Relaxed point defects in As4S3 (Pnma)

Each is one defect in a periodic cell, named by the atoms that it adds and removes. Nearby atoms may have rearranged, and its site needn't be the most stable one. Unless it was free, the lattice is the bulk crystal's, which may come from another functional.

P in place of one S atom (As32PS23, charge -1), loosely relaxed in r2SCAN+rVV10:
56
Lattice="0 -9.3993 -7.1929 0 9.3993 -7.1929 10.8143 0 -7.1929" pbc="T T T"
As 10.064 -1.153 -19.538
S 7.878 0.664 -17.219
As 6.072 1.106 -16.007
S 10.326 -2.34 -15.844
S 10.333 7.095 -15.8
As 8.207 -2.4 -15.138
S 2.47 0.671 -15.12
As 10.037 -7.055 -14.83
As 10.194 2.261 -14.849
S 8.279 -0.671 -13.701
S 8.294 5.357 -13.712
S 8.408 -4.04 -13.613
As 2.578 2.36 -13.634
As 4.615 -3.633 -12.778
As 4.713 -1.133 -12.822
As 4.729 5.786 -12.782
As 10.187 -3.504 -12.387
As 10.084 -0.996 -12.447
As 10.054 5.733 -12.409
S 5.929 -7.044 -12.243
S 5.896 2.369 -12.229
S 2.964 -0.614 -11.555
As 8.036 -7.054 -11.505
S 2.838 -3.966 -11.478
As 8.013 2.422 -11.509
S 2.967 5.273 -11.534
As 6.146 -2.401 -11.245
As 6.132 7.066 -11.197
As 4.654 -7.038 -10.422
As 4.595 2.207 -10.39
S 7.924 0.677 -10.093
S 7.889 -5.367 -10.028
As 2.794 -2.247 -10.016
S 7.747 4.03 -9.958
As 2.777 6.937 -10.033
S 4.937 -2.331 -9.377
S 4.905 6.996 -9.342
As 0.686 -5.797 -9.207
As 0.974 1.127 -9.209
As 0.796 3.621 -9.186
As 6.058 0.964 -8.853
As 6.081 -5.795 -8.811
As 5.947 3.478 -8.747
As 8.195 -2.311 -7.956
S 2.452 -5.353 -7.931
P 2.791 0.724 -7.933
S 2.474 4.182 -7.852
As 0.765 -2.211 -6.814
As 0.723 7.018 -6.737
S 8.307 -0.665 -6.428
As 2.727 2.4 -6.433
S 0.445 -7.049 -5.774
S 0.549 2.377 -5.771
As 4.638 -1.105 -5.579
S 2.839 -0.757 -4.312
As 0.698 1.099 -2.01

P in place of one S atom (As32PS23, charge +1), loosely relaxed in r2SCAN+rVV10:
56
Lattice="0 -9.3993 -7.1929 0 9.3993 -7.1929 10.8143 0 -7.1929" pbc="T T T"
As 10.246 -1.083 -19.616
S 7.907 0.471 -17.24
As 10.692 3.679 -16.268
As 6.189 1.047 -15.945
As 6.451 3.548 -15.904
S 10.288 -2.369 -15.819
S 10.405 6.953 -15.811
As 8.174 -2.499 -15.095
S 2.578 0.633 -15.093
As 10.15 -7.077 -14.871
As 9.796 2.136 -14.572
S 8.413 -4.211 -13.658
S 8.243 -0.854 -13.559
As 2.679 2.338 -13.633
S 8.316 5.433 -13.603
As 4.715 -3.535 -12.81
As 4.525 5.819 -12.759
As 4.63 -1.04 -12.602
As 10.203 -3.73 -12.433
S 6.06 2.449 -12.385
As 10.062 -1.233 -12.331
As 10.111 5.817 -12.345
S 6.002 -7.026 -12.155
As 8.129 -7.31 -11.581
S 2.978 -4.12 -11.55
As 8.091 2.468 -11.486
S 2.759 5.592 -11.422
S 2.854 -0.76 -11.284
As 6.137 7.013 -11.287
As 6.163 -2.367 -11.155
As 4.684 2.332 -10.632
As 4.821 -6.936 -10.257
S 8.209 -5.541 -10.089
S 7.91 0.707 -10.096
S 7.803 4.09 -9.96
As 2.818 7.367 -10.043
As 2.819 -2.558 -9.933
S 4.956 7.213 -9.409
S 4.959 -2.542 -9.29
As 0.827 -5.839 -9.232
As 0.321 1.174 -9.179
As 6.03 1.06 -8.967
As 5.946 3.562 -8.863
P 2.501 1.767 -8.474
S 2.284 3.881 -8.027
S 2.578 -5.386 -7.936
As 8.263 -2.32 -7.943
As 0.743 -2.353 -6.8
As 0.829 6.947 -6.764
S 8.495 -0.602 -6.519
As 2.438 2.416 -6.251
S 0.539 -7.061 -5.799
As 4.742 -1.086 -5.702
S 0.331 2.296 -5.602
S 3.049 -0.431 -4.427
As 0.826 1.052 -2.013

P in place of one S atom (As32PS23, atomic moments summing to 0.5 μB), loosely relaxed in r2SCAN+rVV10:
56
Lattice="0 -9.3993 -7.1929 0 9.3993 -7.1929 10.8143 0 -7.1929" pbc="T T T"
As 10.174 -1.118 -19.633
S 7.761 0.631 -17.349
As 6.046 1.109 -16.022
S 10.366 6.972 -15.866
S 10.549 -2.225 -15.84
As 8.407 -2.317 -15.204
S 2.445 0.691 -15.066
As 9.982 2.547 -14.881
As 10.035 -6.993 -14.839
S 8.362 -0.596 -13.759
S 8.492 -3.972 -13.654
S 8.295 5.392 -13.687
As 2.539 2.379 -13.58
As 4.717 -3.578 -12.853
As 4.693 -1.069 -12.821
As 4.722 5.781 -12.798
As 10.107 -0.972 -12.434
As 10.081 5.775 -12.417
As 10.118 -3.449 -12.257
S 5.747 -7.004 -12.24
S 5.777 2.351 -12.154
As 7.902 -7.079 -11.63
S 2.965 -4.028 -11.557
As 7.934 2.328 -11.575
S 2.943 -0.654 -11.516
S 2.984 5.282 -11.503
As 6.203 -2.328 -11.3
As 6.214 7.017 -11.247
As 4.578 -6.976 -10.347
As 4.627 2.384 -10.244
S 7.869 -5.392 -10.139
As 2.875 -2.359 -10.051
S 7.856 0.658 -10.069
S 7.902 4.032 -10.098
As 2.88 6.916 -9.971
S 5.017 -2.353 -9.417
S 5.034 6.978 -9.358
As 0.716 -5.751 -9.192
As 0.447 1.086 -9.234
As 0.947 3.508 -9.114
As 6.123 -5.783 -8.814
As 6.178 3.624 -8.751
As 6.144 1.118 -8.721
As 8.236 -2.336 -8.001
S 2.459 -5.335 -7.878
P 2.149 0.297 -7.922
S 2.665 3.608 -7.664
As 1.042 -1.671 -6.862
As 0.774 6.947 -6.809
S 8.418 -0.644 -6.53
As 2.359 1.907 -6.225
S 0.391 -7.002 -5.755
S 0.229 2.339 -5.723
As 4.687 -1.106 -5.554
S 2.944 -0.734 -4.206
As 0.706 1.136 -1.992
